Relaxed crystal structures

Ba4La2Ti3Nb2O18 (R-3m), relaxed in HSE06:
{"group": "R-3m", "cell": {"a": 5.646, "c": 41.543}, "sites": [["Ba", "6c", 0, 0, 0.1877], ["Ba", "6c", 0, 0, 0.3602], ["La", "6c", 0, 0, 0.0851], ["Ti", "3a", 0, 0, 0], ["Ti", "6c", 0, 0, 0.278], ["Nb", "6c", 0, 0, 0.4464], ["O", "18h", 0.1633, 0.8367, 0.1329], ["O", "18h", 0.1629, 0.8371, 0.9718], ["O", "18h", 0.1643, 0.8357, 0.2526]]}

Nb2O5 (C2/m), relaxed in HSE06:
{"group": "C2/m", "cell": {"a": 12.827, "b": 3.814, "c": 3.98, "beta": 90.63}, "sites": [["Nb", "4i", 0.1464, 0, 0.0681], ["O", "2a", 0, 0, 0], ["O", "4i", 0.148, 0, 0.5093], ["O", "4i", 0.3149, 0, -0.0047]]}

Ba2TiO4 (I4/mmm), relaxed in HSE06:
{"group": "I4/mmm", "cell": {"a": 3.996, "c": 13.312}, "sites": [["Ba", "4e", 0, 0, 0.3559], ["Ti", "2a", 0, 0, 0], ["O", "4c", 0, 0.5, 0], ["O", "4e", 0, 0, 0.147]]}

Ba2TiO4 (Fmm2), relaxed in HSE06:
{"group": "Fmm2", "cell": {"a": 13.258, "b": 5.673, "c": 5.688}, "sites": [["Ba", "8d", 0.3556, 0, 0], ["Ti", "4a", 0, 0, 0.011], ["O", "8c", 0, 0.2452, 0.2369], ["O", "8d", 0.1474, 0, -0.0133]]}

Ba2TiO4 (Pnma), relaxed in HSE06:
{"group": "Pnma", "cell": {"a": 7.65, "b": 6.033, "c": 10.771}, "sites": [["Ba", "4c", 0.6561, 0.25, 0.4357], ["Ba", "4c", 0.9952, 0.25, 0.701], ["Ti", "4c", 0.2184, 0.25, 0.4229], ["O", "4c", 0.9843, 0.25, 0.4251], ["O", "4c", 0.3062, 0.25, 0.5797], ["O", "8d", 0.3058, 0.0019, 0.3527]]}
